Relaxed structures: F-43m AlP(110) on R-3m Sr3V2O8(01-12)

2 cells of AlP(110) on 1 of Sr3V2O8(01-12), with [001] along [2-1-10]; the film is strained by +2.1% and −3.6% in the plane and +0.0% along its normal. The learned potential PET-MAD placed the film on the substrate, for up to three pairs of terminations. DFT then relaxed up to 6 Å on each side of the interface, with the rest of the substrate held and the rest of the film rigid, and the same atoms of each slab alone.

The interface (20 Al, 40 O, 20 P, 15 Sr and 10 V atoms), relaxed in r2SCAN+rVV10:
105
Lattice="5.5787 0 0 0 7.4446 0 0 0 53.76" pbc="T T F"
O 2.36 3.59 6.531
Sr 0.087 2.87 7.177
O 2.171 6.241 7.3
V 2.671 4.713 7.757
O 4.346 4.606 8.305
O 4.302 1.287 8.57
O 1.396 1.446 8.69
Sr 0.252 6.611 8.883
O 1.559 4.33 9.047
V 2.868 1.159 9.504
O 2.737 7.092 10.283
Sr 0.032 2.867 10.527
O 2.99 2.358 10.727
O 5.512 5.378 11.068
Sr 2.805 4.876 11.314
O 0.037 0.682 11.542
V 0 6.603 12.268
O 1.395 3.368 12.926
O 4.183 3.368 12.926
Sr 2.789 1.174 13.087
O 1.395 6.424 13.247
O 4.183 6.424 13.247
V 0 3.189 13.906
O 0 1.658 14.641
Sr 2.789 4.953 14.846
O 0 4.414 15.105
O 2.789 0.024 15.424
Sr 0 6.93 15.683
O 2.789 2.78 15.889
V 2.789 1.248 16.623
O 1.394 5.458 17.282
O 4.185 5.458 17.282
Sr 0 3.264 17.442
O 1.394 1.07 17.603
O 4.185 1.07 17.603
V 2.789 5.28 18.262
O 2.789 3.748 18.997
Sr 0 7.043 19.202
O 2.789 6.504 19.461
O 0 2.114 19.779
Sr 2.789 1.576 20.039
O 0 4.87 20.244
V 0 3.339 20.979
O 1.395 0.104 21.638
O 4.183 0.104 21.638
Sr 2.789 5.354 21.798
O 1.395 3.16 21.959
O 4.183 3.16 21.959
V 0 7.37 22.617
O 5.563 5.806 23.249
Sr 2.784 1.648 23.558
O 0.012 1.105 23.876
O 2.776 4.134 24.112
Sr 5.566 3.67 24.315
O 2.755 6.899 24.5
V 2.743 5.393 25.277
O 4.124 2.113 26.038
O 1.274 5.208 26.122
O 1.425 2.072 26.237
O 4.179 5.259 26.181
Sr 5.51 7.372 26.251
V 2.857 1.956 27.153
Sr 5.477 3.805 27.651
O 3.126 0.419 27.939
O 3.101 3.309 28.224
Al 2.383 0.082 29.609
P 0.844 1.82 29.649
P 1.033 5.644 29.572
Al 2.292 3.659 29.843
Al 5.277 5.633 31.512
P 3.783 7.443 31.523
Al 5.202 1.842 31.613
P 3.843 3.753 31.588
P 1.024 1.87 33.514
Al 2.436 3.748 33.504
P 0.996 5.597 33.496
Al 2.438 7.442 33.484
P 3.802 0.012 35.433
Al 5.224 1.873 35.433
P 3.802 3.734 35.433
Al 5.224 5.595 35.433
Al 2.435 0.011 37.364
P 1.012 1.873 37.364
Al 2.435 3.734 37.364
P 1.012 5.595 37.364
P 3.802 0.012 39.295
Al 5.224 1.873 39.295
P 3.802 3.734 39.295
Al 5.224 5.595 39.295
Al 2.435 0.011 41.226
P 1.012 1.873 41.226
Al 2.435 3.734 41.226
P 1.012 5.595 41.226
Al 5.211 1.875 43.129
Al 5.211 5.597 43.129
P 3.778 0.013 43.174
P 3.778 3.736 43.174
P 1.014 1.871 45.067
P 1.014 5.594 45.067
Al 2.441 0.01 45.168
Al 2.441 3.732 45.168
Al 4.808 1.873 46.56
Al 4.808 5.595 46.56
P 3.653 0.01 47.197
P 3.653 3.732 47.197

The strained slab of F-43m AlP(110) alone (20 Al and 20 P atoms), relaxed in r2SCAN+rVV10:
40
Lattice="5.5787 0 0 0 7.4446 0 0 0 32" pbc="T T F"
P 0.862 1.844 7.116
P 0.862 5.566 7.116
Al 2.029 3.705 7.753
Al 2.029 7.428 7.753
Al 5.234 1.844 9.144
Al 5.234 5.566 9.144
P 3.805 3.705 9.252
P 3.805 7.428 9.252
P 0.982 1.844 11.145
P 0.982 5.566 11.145
Al 2.421 3.705 11.189
Al 2.421 7.428 11.189
Al 5.222 1.843 13.101
P 3.8 3.705 13.101
Al 5.222 5.565 13.101
P 3.8 7.427 13.101
P 1.01 1.843 15.032
Al 2.433 3.704 15.032
P 1.01 5.566 15.032
Al 2.433 7.426 15.032
Al 5.222 1.843 16.963
P 3.8 3.705 16.963
Al 5.222 5.565 16.963
P 3.8 7.427 16.963
P 1.01 1.843 18.894
Al 2.433 3.704 18.894
P 1.01 5.566 18.894
Al 2.433 7.426 18.894
Al 5.209 1.845 20.797
P 3.776 3.706 20.842
Al 5.209 5.567 20.797
P 3.776 7.428 20.842
P 1.012 1.842 22.735
P 1.012 5.564 22.735
Al 2.438 3.703 22.836
Al 2.438 7.425 22.836
Al 4.806 1.843 24.228
Al 4.806 5.566 24.228
P 3.651 3.702 24.865
P 3.651 7.425 24.865
